Relaxed surfaces of SnSiS4 (I-4)

Miller indices refer to the conventional cell with roughly a = 5.8 Å, c = 9.1 Å. A slab's termination, or an adsorbate's site, needn't be the most stable one. Unless it was free, the lattice is the bulk crystal's, which may come from another functional.

A (112) slab (20 S, 5 Si and 5 Sn atoms), relaxed in r2SCAN with the first 12 atoms held:
30
Lattice="6.1545 0 0 0 8.1493 0 0 0 29.6185" pbc="T T F"
S 6.136 6.065 13.039
S 3.053 0.207 13.247
S 5.862 2.084 13.348
S 2.992 3.868 13.317
Sn 0.759 0 14.001
Si 3.836 2.037 14.001
S 3.438 1.991 16.092
S 0.356 4.281 16.301
S 3.165 6.159 16.402
S 0.294 7.943 16.371
Sn 4.216 4.075 17.055
Si 1.139 6.112 17.055
S 2.377 0.147 7.119
S 5.23 2.063 7.609
Sn 5.988 7.664 7.657
Si 3.367 1.536 8.214
S 2.344 2.244 9.866
S 5.735 4.337 10.16
S 5.76 7.98 10.172
S 2.38 6.182 10.288
Si 0.339 6.186 10.949
Sn 3.473 4.141 10.96
S 0.499 2.04 18.81
S 0.825 6.129 19.165
S 3.889 0.151 19.472
S 3.797 3.8 19.456
Si 4.845 2.012 19.92
Sn 1.514 0.193 19.95
S 5.469 2.128 21.984
S 0.347 0.34 22.121

A (100) slab (20 S, 5 Si and 5 Sn atoms), relaxed in r2SCAN:
30
Lattice="5.7624 0 0 0 9.2249 0 0 0 28.4595" pbc="T T F"
S 3.645 0.849 7.305
S 0.853 2.672 7.414
Si 2.471 2.07 8.56
Sn 5.429 1.029 8.95
S 3.963 3.404 9.443
S 1.292 5.908 9.953
S 4.506 8.13 10.013
S 1.676 1.056 10.26
Sn 2.85 4.644 11.308
Si 0.01 7.012 11.272
S 4.563 5.786 12.556
S 1.331 7.942 12.674
S 4.148 1.261 12.912
S 1.555 3.467 12.987
Sn 0 0.002 14.23
Si 2.881 2.363 14.23
S 1.614 1.261 15.547
S 4.208 3.467 15.473
S 4.432 7.942 15.785
S 1.199 5.786 15.903
Sn 2.913 4.644 17.152
Si 5.753 7.012 17.187
S 4.087 1.056 18.2
S 1.257 8.13 18.446
S 4.47 5.908 18.507
S 1.799 3.404 19.017
Sn 0.334 1.029 19.51
Si 3.292 2.07 19.899
S 4.909 2.672 21.046
S 2.118 0.849 21.155

A (112) slab (20 S, 5 Si and 5 Sn atoms), relaxed in r2SCAN with the first 12 atoms held:
30
Lattice="6.1545 0 0 0 8.1493 0 0 0 29.3398" pbc="T T F"
S 6.136 6.065 13.039
S 3.053 0.207 13.247
S 5.862 2.084 13.348
S 2.992 3.868 13.317
Sn 0.759 0 14.001
Si 3.836 2.037 14.001
S 3.438 1.991 16.092
S 0.356 4.281 16.301
S 3.165 6.159 16.402
S 0.294 7.943 16.371
Sn 4.216 4.075 17.055
Si 1.139 6.112 17.055
S 2.645 3.729 6.888
S 2.794 0.115 7.294
S 5.605 2.343 7.287
Si 3.517 2.138 7.683
Sn 0.881 0.892 8.521
S 2.963 1.919 9.89
S 5.766 4.309 10.201
S 5.698 7.91 10.193
S 2.437 6.164 10.288
Sn 3.457 4.082 10.943
Si 0.426 6.126 10.956
S 3.908 0.188 18.516
S 0.853 6.161 19.207
S 3.757 3.68 19.418
Sn 1.901 0.137 19.855
Si 4.47 1.683 19.892
S 0.402 2.059 19.954
S 3.4 1.031 21.642

A (110) slab (16 S, 4 Si and 4 Sn atoms), relaxed in r2SCAN with the first 10 atoms held:
24
Lattice="6.1545 0 0 -0.7591 6.1075 0 0 0 30.3718" pbc="T T F"
S 3.163 5.423 11.421
S 0.292 5.455 13.205
Si 3.077 0 13.252
S 3.475 2.091 13.299
S 3.101 5.354 15.083
Sn 0 0 15.289
S 0.465 2.37 15.496
S 3.749 2.401 17.28
Si -0.38 3.054 17.327
S 0.018 5.145 17.373
S 0.341 2.23 7.398
Sn 5.068 0.155 7.774
S 3.76 2.519 9.121
Si -0.325 3.195 9.137
S 0.038 5.26 9.108
S 0.363 2.361 11.002
Sn 2.646 3.052 11.238
S 0.409 2.321 19.162
Sn 2.695 3.102 19.353
S 3.251 5.451 19.542
Si 2.912 0.064 21.194
S 3.406 2.096 21.436
S 0.251 5.408 21.638
S 1.933 5.16 23.006

A (001) slab (12 S, 3 Si and 3 Sn atoms), relaxed in r2SCAN with the first 6 atoms held:
18
Lattice="5.7624 0 0 0 5.7624 0 0 0 26.8972" pbc="T T F"
S 1.554 1.261 11.752
S 4.209 4.501 11.752
Si 2.881 0 12.838
S 4.143 1.327 13.924
S 1.62 4.435 13.924
Sn 0 0 15.145
S 0.256 2.568 6.236
S 4.761 4.261 6.766
Si 5.659 3.071 8.231
S 4.532 1.61 9.274
S 1.327 4.236 9.274
Sn 2.883 2.874 10.536
S 1.278 1.733 16.316
S 4.352 4.21 16.338
Si 5.651 3.004 17.487
S 4.598 1.612 18.649
S 1.396 3.957 18.581
Sn 2.079 1.472 19.021
